Relaxed structures: amorphous As38In12Te50

A learned potential made each cell by melting and quenching, and DFT then relaxed it at 0 K.

A cell of the glass, with its volume free (As38In12Te50), relaxed in r2SCAN+rVV10:
100
Lattice="14.7265 0 0 0 14.7265 0 0 0 14.7265" pbc="T T T"
As 3.316 2.733 0.021
As 7.099 12.138 0.136
Te 14.544 3.182 0.481
As 8.009 4.607 0.464
As 9.998 6.163 0.671
As 9.696 10.045 0.68
Te 4.584 12.935 0.727
As 4.06 4.967 0.87
Te 1.06 11.258 1.097
Te 0.605 7.064 1.271
As 8.643 13.686 1.339
Te 4.465 8.822 1.619
Te 11.89 9.061 1.677
As 7.05 0.849 1.956
As 1.806 2.253 1.97
Te 8.981 2.722 2.033
As 1.177 14.561 1.978
Te 6.937 6.17 2.286
As 3.388 11.086 2.299
Te 12.565 2.14 2.692
Te 7.811 10.032 2.676
As 12.258 13.508 3.108
Te 2.976 4.977 3.249
As 8.693 12.525 3.55
In 0.057 10.691 3.656
As 14.252 0.179 3.836
As 2.848 14.232 3.843
Te 11.586 5.602 3.859
In 3.364 7.664 3.914
Te 10.589 0.443 4.314
In 8.838 5.779 4.287
Te 6.076 2.541 4.376
As 6.491 13.311 4.472
Te 12.352 11.547 4.787
Te 0.858 8.372 4.928
Te 9.18 8.746 4.869
As 2.093 1.578 4.995
Te 1.181 12.768 5.245
Te 5.278 11.23 5.482
Te 0.467 4.618 5.588
As 12.441 7.384 5.64
As 4.191 2.384 6.1
Te 7.746 4.158 6.313
As 7.364 14.678 6.371
In 6.927 9.237 6.521
Te 4.715 7.319 6.562
As 11.83 3.984 6.726
Te 13.194 0.701 7.105
As 13.46 5.764 7.189
As 10.581 7.584 7.295
Te 4.899 0.052 7.354
Te 9.727 11.698 7.395
Te 1.234 0.758 7.494
As 3.018 9.186 7.515
As 9.926 5.224 7.738
Te 13.284 10.074 7.969
In 1.189 3.603 8.062
As 7.975 13.308 8.467
As 12.238 2.603 8.774
Te 3.82 4.027 8.929
Te 9.451 0.756 8.961
Te 1.636 7.555 9.054
Te 7.905 9.258 9.136
As 4.314 10.385 9.33
As 11.996 7.561 9.375
As 11.454 11.287 9.427
Te 2.252 11.981 9.555
Te 6.573 6.839 9.724
In 5.326 0.888 10.143
Te 14.184 3.552 10.233
Te 10.506 5.399 10.314
In 0.387 9.87 10.271
Te 13.525 14.091 10.446
Te 7.539 2.535 10.483
As 10.73 9.223 10.726
Te 2.897 2.026 10.873
In 3.564 6.091 10.89
Te 5.716 12.958 11.196
In 10.894 14.572 11.338
As 4.094 8.897 11.386
As 7.577 6.11 12.05
Te 9.478 12.22 12.067
Te 12.957 9.778 12.208
Te 5.614 4.401 12.269
Te 1.232 5.512 12.406
Te 6.252 9.822 12.574
As 14.542 12.951 12.56
In 3.319 12.504 12.716
Te 2.206 9.871 12.942
As 7.539 13.723 12.983
Te 1.733 0.053 13.063
Te 10.362 1.88 13.137
Te 11.741 5.347 13.542
As 6.781 7.638 13.912
As 9.217 8.071 13.971
In 13.199 7.651 14.255
As 2.584 6.659 14.366
Te 5.701 1.508 14.454
Te 12.927 13.117 14.634
In 12.508 1.137 14.704

A cell of the glass, with its volume free (As38In12Te50), relaxed in r2SCAN+rVV10:
100
Lattice="14.7496 0 0 0 14.7496 0 0 0 14.7496" pbc="T T T"
As 4.989 3.844 0.13
In 12.552 9.739 0.068
Te 9.773 8.868 0.156
As 7.022 0.843 0.443
Te 10.661 2.151 0.724
Te 5.667 13.339 0.68
Te 1.94 14.071 0.66
Te 2.335 2.127 0.953
Te 2.062 9.792 1.044
Te 13.725 12.039 1.135
Te 1.694 5.535 1.549
Te 10.054 6.548 1.678
Te 10.145 13.274 1.755
Te 13.413 8.111 2.222
In 7.293 6.864 2.33
As 3.164 7.688 2.28
Te 6.117 2.487 2.392
In 9.688 10.603 2.53
As 0.177 10.262 2.786
Te 6.987 9.625 2.976
As 3.686 1.448 3.1
As 8.091 14.27 3.053
Te 13.64 2.147 3.305
Te 9.206 3.544 3.515
Te 5.369 5.412 3.752
In 0.682 4.326 3.904
Te 4.601 12.657 4.062
Te 1.1 13.533 4.069
Te 11.667 9.476 4.283
As 9.278 1.126 4.604
In 11.785 3.91 4.628
Te 2.202 8.13 4.702
As 8.289 12.525 4.773
Te 13.226 13.107 4.909
Te 2.891 2.937 5.121
Te 13.533 6.013 5.178
In 3.558 10.448 5.442
Te 9.267 6.837 5.705
In 7.866 9.235 5.679
In 13.418 1.048 5.96
Te 6.998 1.303 5.956
As 5.646 6.616 6.038
As 6.246 12.985 6.159
As 2.348 14.087 6.347
As 10.099 13.218 6.368
Te 10.302 10.616 6.795
As 7.539 5.23 6.895
Te 11.253 2.466 7.014
As 3.715 5.556 7.136
Te 5.854 10.377 7.246
Te 1.989 11.738 7.52
In 13.776 11.822 7.455
Te 0.681 0.697 7.886
Te 0.58 5.283 8.042
As 11.439 5.92 8.091
As 8.224 1.133 8.315
Te 14.04 9.064 8.315
As 8.507 13.429 8.264
Te 5.026 3.422 8.486
As 7.707 6.502 8.991
As 11.564 8.24 9.038
Te 12.717 13.847 9.127
Te 4.228 7.028 9.261
Te 4.511 14.282 9.327
As 13.228 5.163 9.637
As 9.683 5.234 9.769
As 6.358 1.308 9.901
Te 12.979 2.593 9.915
As 6.146 12.248 9.971
As 5.937 5.2 10.252
Te 10.203 13.293 10.29
In 1.858 5.732 10.473
As 4.427 10.554 10.666
Te 8.385 10.145 10.911
In 0.133 9.959 11.021
Te 1.551 12.375 11.191
As 12.259 7.529 11.308
Te 1.978 1.622 11.531
As 6.126 8.872 11.528
As 0.05 3.382 11.685
As 9.958 6.715 11.785
Te 12.188 10.153 12.005
As 6.819 13.432 12.019
Te 8.067 2.807 12.276
Te 0.975 7.661 12.406
Te 3.141 4.507 12.781
As 10.89 4.645 12.794
As 3.661 11.34 12.866
In 0.551 14.37 13
As 11.744 1.762 13.071
As 8.011 11.604 13.14
As 4.574 13.648 13.063
As 5.818 2.036 13.367
Te 12.553 14.015 13.373
Te 3.823 7.223 13.491
As 13.846 2.822 13.899
Te 6.06 9.953 13.946
Te 12.927 5.279 14.288
As 9.122 4.038 14.438
Te 6.451 6.056 14.355

A cell of the glass, with its volume free (As38In12Te50), relaxed in r2SCAN+rVV10:
100
Lattice="14.8247 0 0 0 14.8247 0 0 0 14.8247" pbc="T T T"
As 3.894 10.164 0.12
As 0.853 11.763 0.057
As 12.22 13.546 0.243
As 10.343 11.959 0.495
Te 8.127 8.347 0.75
Te 10.599 0.713 0.933
As 13.154 4.195 0.896
As 2.574 0.222 1.004
Te 4.138 7.705 1.042
Te 0.133 1.247 1.124
As 8.746 13.738 1.214
Te 3.886 3.555 1.543
Te 7.036 10.8 1.585
As 2.421 11.229 1.919
Te 10.842 4.702 1.98
Te 12.302 8.408 2.434
Te 7.589 2.221 2.481
As 1.216 9.211 2.643
Te 13.23 12.802 2.572
Te 14.665 5.212 2.905
In 1.491 2.942 3.011
Te 5.404 13.408 3.006
As 3.455 8.484 3.449
As 6.85 5.549 3.611
In 5.029 1.465 3.742
As 10.01 8.554 3.677
Te 8.953 13.29 3.85
Te 11.516 1.362 4.32
As 8.889 1.118 4.5
Te 2.766 6.178 4.474
As 11.598 13.519 4.524
As 8.965 4.612 4.626
Te 0.392 10.442 4.832
Te 2.479 1.392 5.052
Te 6.425 7.72 5.085
Te 5.338 11.659 5.181
As 5.639 4.179 5.311
Te 13.066 4.764 5.492
Te 10.307 10.437 5.462
Te 14.007 7.548 5.644
Te 10.157 6.738 5.651
As 4.582 6.224 6.398
In 2.672 11.137 6.419
Te 5.884 0.972 6.648
As 7.706 4.288 6.714
Te 14.482 14.047 6.68
As 14.26 1.855 6.954
In 12.18 9.213 7.217
As 8.256 1.952 7.334
In 6.42 13.14 7.438
Te 2.024 4.657 7.499
In 8.075 7.354 7.727
Te 11.291 4.178 7.787
In 1.051 7.281 7.841
As 11.917 1.644 7.863
Te 9.207 12.845 7.906
Te 3.296 8.914 8.001
As 14.083 10.832 8.07
Te 2.272 13.39 8.091
Te 6.603 9.76 8.186
As 12.634 12.846 8.286
As 0.392 1.749 9.263
Te 10.24 8.648 9.297
As 8.607 10.792 9.519
As 7.176 2.057 9.575
As 0.561 4.178 9.647
Te 4.684 12.567 9.632
Te 4.268 2.621 10.001
Te 6.701 5.989 10.088
Te 14.231 7.505 10.122
As 12.932 1.549 10.19
As 14.564 10.107 10.373
Te 8.573 0.22 10.879
As 8.154 3.907 10.864
Te 12.748 13.223 10.9
In 4.166 0.066 11.211
Te 12.686 3.915 11.248
As 12.28 10.599 11.169
As 2.212 3.588 11.399
Te 1.491 14.505 12.024
Te 5.768 9.493 12.101
As 6.428 3.166 12.515
Te 2.941 5.815 12.537
Te 10.402 6.824 12.545
In 7.515 7.369 12.717
Te 9.453 12.258 12.877
As 7.807 1.122 13.225
Te 11.38 2.407 13.218
Te 1.834 9.899 13.296
As 0.993 2.77 13.678
Te 12.82 10.302 13.715
In 6.84 11.576 13.654
Te 5.666 14.336 13.697
Te 13.826 6.109 14.014
As 2.573 13.327 14.078
In 9.868 4.579 14.202
As 3.309 2.025 14.273
Te 7.052 4.92 14.425
As 1.432 5.14 14.601
In 10.881 8.568 14.82

A cell of the glass, with its volume free (As38In12Te50), relaxed in r2SCAN+rVV10:
100
Lattice="14.7915 0 0 0 14.7915 0 0 0 14.7915" pbc="T T T"
As 14.357 1.283 0.053
Te 2.163 1.089 0.54
Te 5.772 4.546 0.692
Te 10.25 4.187 0.941
As 6.733 8.429 1.021
In 10.681 9.102 1.056
Te 5.35 0.314 1.216
In 13.2 5.061 1.242
Te 1.488 5.707 1.16
As 7.096 2.248 1.319
As 6.605 10.995 1.296
As 9.243 0.404 1.457
As 10.445 13.007 1.512
Te 14.362 8.609 1.661
Te 12.703 10.883 1.956
Te 2.753 10.832 2.2
Te 8.84 7.429 2.349
Te 13.763 2.244 2.443
In 1.688 3.204 2.396
As 4.759 7.927 2.48
Te 8.673 11.551 2.806
As 5.108 11.436 3.282
As 9.862 1.744 3.46
Te 5.573 5.638 3.498
Te 12.748 6.333 3.739
As 7.462 2.46 3.777
As 5.665 9.28 4.334
Te 3.487 2.989 4.445
Te 6.771 0.003 4.689
Te 2.799 0.336 4.746
As 1.73 6.297 4.711
Te 12.7 14.31 4.724
Te 1.46 8.94 4.776
As 11.943 4.064 4.881
Te 9.681 14.633 5.245
Te 8.634 5.564 5.655
As 9.744 9.434 5.744
As 14.131 3.632 5.944
Te 12.414 9.472 5.932
As 3.849 9.161 6.031
In 0.349 0.326 6.097
Te 4.027 6.518 6.121
Te 1.05 12.184 6.34
As 14.729 6.011 6.43
Te 7.033 11.964 6.474
In 12.945 12.242 6.594
As 11.02 5.249 6.843
As 7.912 3.483 7.139
As 9.567 11.536 7.06
Te 5.294 3.262 7.399
In 6.006 0.451 7.474
As 9.193 8.152 7.89
As 10.815 3.056 8.102
Te 6.647 8.517 8.188
As 13.34 3.317 8.263
Te 1.476 5.498 8.484
Te 8.613 0.363 8.633
In 13.247 8.8 8.629
Te 14.629 1.09 8.749
Te 1.249 8.998 8.866
As 1.267 11.656 8.936
Te 3.778 14.386 9.046
As 3.742 11.769 9.134
As 7.817 4.778 9.238
Te 12.464 13.229 9.199
As 9.41 10.266 9.272
In 6.755 11.311 9.3
As 11.784 10.799 9.84
Te 11.871 6.899 10.082
As 6.526 2.912 10.245
Te 4.658 6.37 10.153
As 10.049 4.233 10.279
In 14.134 5.253 10.367
Te 7.693 13.643 10.695
Te 2.797 2.949 10.764
Te 13.085 2.949 11.719
As 4.918 4.244 11.654
As 3.731 11.688 11.68
Te 1.131 13.848 11.893
Te 8.632 2.553 11.971
As 2.644 9.42 11.968
Te 6.151 10.68 12.055
In 5.871 7.815 12.204
Te 0.994 6.562 12.254
As 12.077 10.618 12.34
Te 8.582 7.103 12.375
In 3.191 0.88 12.589
Te 12.127 13.177 12.899
Te 0.433 10.248 13.141
Te 5.856 0.133 13.24
Te 9.502 10.36 13.426
As 1.771 4.495 13.568
In 8.173 4.776 13.823
As 14.235 3.567 13.896
As 9.678 12.985 13.939
Te 3.871 8.335 14.105
As 0.99 12.612 14.191
Te 12.719 7.522 14.447
Te 10.896 1.714 14.628
Te 3.556 12.255 14.726

A cell of the glass, with its volume free (As38In12Te50), relaxed in r2SCAN+rVV10:
100
Lattice="14.8113 0 0 0 14.8113 0 0 0 14.8113" pbc="T T T"
In 6.801 6.793 0.236
Te 9.657 3.407 0.632
Te 2.513 4.982 0.737
As 12.205 2.933 0.883
As 9.083 8.041 0.851
Te 1.279 2.472 0.987
As 5.17 3.241 1.063
As 1.599 10.966 1.393
As 13.273 4.982 1.9
As 14.476 12.55 1.918
Te 7.904 10.06 2.036
Te 6.144 1.004 2.115
Te 6.451 5.048 2.425
Te 12.158 7.254 2.515
Te 2.191 0.012 2.65
As 9.638 6.383 2.687
As 11.657 1.796 2.995
Te 1.068 8.949 2.972
In 8.78 1.569 3.058
As 2.787 12.202 3.234
Te 12.661 11.309 3.354
Te 8.775 13.521 3.35
As 5.263 11.837 3.465
As 0.234 4.426 3.611
As 13.722 0.794 3.902
As 4.624 9.441 3.968
As 9.578 9.941 4.09
In 4.313 0.835 4.328
As 11.34 3.878 4.343
As 3.525 5.287 4.733
As 2.421 10.221 4.845
Te 8.955 7.52 4.903
As 14.582 6.35 5.068
Te 8.916 3.346 5.223
As 14.659 2.64 5.277
Te 4.795 13.196 5.721
Te 12.121 14.68 5.775
As 12.847 12.131 5.877
As 9.125 13.443 5.925
Te 4.062 3.021 6.057
Te 8.19 10.952 6.131
As 12.522 3.145 6.349
Te 5.532 5.984 6.269
Te 0.586 12.615 6.316
As 1.773 5.802 6.415
Te 5.235 8.774 6.447
Te 7.196 0.275 6.84
In 2.071 8.389 6.947
Te 13.929 9.055 6.904
Te 12.862 5.656 6.987
As 8.909 1.607 8.366
Te 9.83 8.341 8.594
Te 3.091 0.303 8.686
As 0.917 3.329 8.73
As 3.024 11.312 8.899
Te 6.706 11.94 8.941
As 0.666 12.22 8.952
As 14.547 9.899 9.248
Te 6.949 3.049 9.253
Te 2.991 4.785 9.406
Te 10.215 4.886 9.52
As 2.536 8.985 9.544
Te 13.92 0.301 9.735
As 12.193 3.048 9.78
As 14.034 4.777 9.886
In 8.824 10.461 10.002
In 5.414 0.894 10.217
As 9.187 14.691 10.201
As 1.382 1.491 10.324
As 11.554 7.199 10.264
Te 5.011 8.262 10.252
Te 10.981 12.289 10.675
As 7.058 13.668 10.896
Te 12.698 10.041 11.174
Te 3.648 12.248 11.322
Te 1.039 8.551 12.023
As 12.045 2.836 12.25
Te 2.974 4.368 12.203
Te 9.462 1.466 12.289
In 9.67 4.584 12.416
In 3.48 7.156 12.412
In 13.464 0.57 12.526
Te 14.59 4.068 12.473
Te 8.093 9.646 12.615
Te 1.102 12.111 12.596
Te 6.771 5.08 12.679
In 5.365 10.318 12.732
Te 10.976 7.05 12.834
Te 4.599 1.443 12.935
In 9.696 12.002 13.443
Te 1.169 14.747 13.686
As 6.647 2.72 13.902
Te 7.689 13.912 14.2
As 13.403 12.184 14.526
Te 11.744 14.229 14.487
Te 14.633 8.605 14.603
In 14.789 5.875 14.691
Te 4.432 8.399 14.778
Te 11.54 10.322 14.761
Te 5.467 12.404 14.769

A cell of the glass, with its volume free (As38In12Te50), relaxed in r2SCAN+rVV10:
100
Lattice="14.7983 0 0 0 14.7983 0 0 0 14.7983" pbc="T T T"
As 13.243 5.362 0.136
Te 12.102 13.562 0.127
Te 2.012 0.739 0.248
As 8.636 0.526 0.653
Te 9.515 8.984 0.739
As 5.514 2.311 0.855
As 6.871 9.639 0.982
Te 3.699 9.175 1.146
Te 14.579 3.357 1.213
Te 11.427 1.264 1.356
As 7.874 2.728 1.528
As 6.882 12.093 1.464
Te 6.534 6.087 1.756
Te 4.25 11.839 1.86
As 0.253 8.317 2.085
As 1.317 5.274 2.153
As 0.742 10.752 2.383
In 9.108 6.774 2.638
As 12.629 8.606 2.581
As 13.038 11.088 2.599
Te 10.842 4.54 3.079
Te 0.625 14.611 3.059
Te 3.193 3.746 3.271
Te 9.997 12.2 3.468
In 10.674 0.143 3.927
Te 7.888 1.66 3.907
As 7.395 12.136 3.894
In 5.037 5.898 4.057
Te 4.514 0.495 4.396
Te 6.792 9.671 4.485
Te 3.757 8.211 4.948
Te 9.554 8.556 4.876
As 9.258 3.713 4.981
Te 0.96 10.631 5.005
Te 13.447 13.975 4.976
Te 14.03 3.093 5.087
Te 12.618 7.979 5.109
As 13.2 11.258 5.068
As 2.261 14.168 5.1
In 1.697 4.2 5.65
Te 10.601 1.892 6.28
Te 6.057 4.974 6.53
Te 1.717 6.815 6.606
In 5.93 14.35 6.715
In 8.326 6.733 6.785
As 1.07 0.779 6.921
Te 8.805 13.615 7.027
In 12.848 3.727 7.491
Te 3 2.517 7.581
As 7.823 11.085 7.7
Te 10.956 6.003 7.761
In 4.56 7.242 7.827
Te 5.302 11.865 7.886
Te 11.291 10.627 8.126
Te 2.052 13.488 8.199
As 13.63 11.792 8.296
Te 6.436 1.699 8.461
Te 14.663 5.7 8.694
Te 7.156 8.299 8.74
Te 12.879 14.296 8.72
As 8.583 0.344 9.176
Te 3.203 9.4 9.193
In 1.884 4.07 9.773
Te 12.085 2.527 9.937
Te 14.37 8.884 10
As 8.147 11.271 10.132
As 10.26 5.321 10.272
Te 4.107 5.692 10.472
As 10.615 11.368 10.548
As 7.254 13.533 10.549
As 10.95 13.853 10.605
As 1.271 14.348 10.556
As 13.838 11.342 10.737
Te 10.219 8.012 10.898
As 2.298 7.744 10.996
As 12.557 4.863 11.103
As 1.446 11.901 11.065
Te 3.674 0.264 11.401
Te 0.556 2.696 11.828
As 12.726 7.743 11.774
Te 5.032 11.365 12.34
As 6.822 1.428 12.397
Te 12.904 14.247 12.397
Te 6.286 7.672 12.709
Te 8.843 13.378 12.74
As 2.827 2.249 13.034
As 9.219 1.18 13.125
In 2.932 9.475 13.16
As 12.068 3.844 13.342
As 7.099 10.09 13.331
As 0.232 6.221 13.409
In 8.952 7.18 13.366
Te 6.037 3.709 13.476
Te 9.564 4.466 13.744
Te 12.749 9.49 13.685
Te 1.249 11.899 13.669
In 3.8 13.439 14.089
As 0.305 8.504 14.395
As 6.171 0.197 14.466
Te 2.531 5.814 14.645
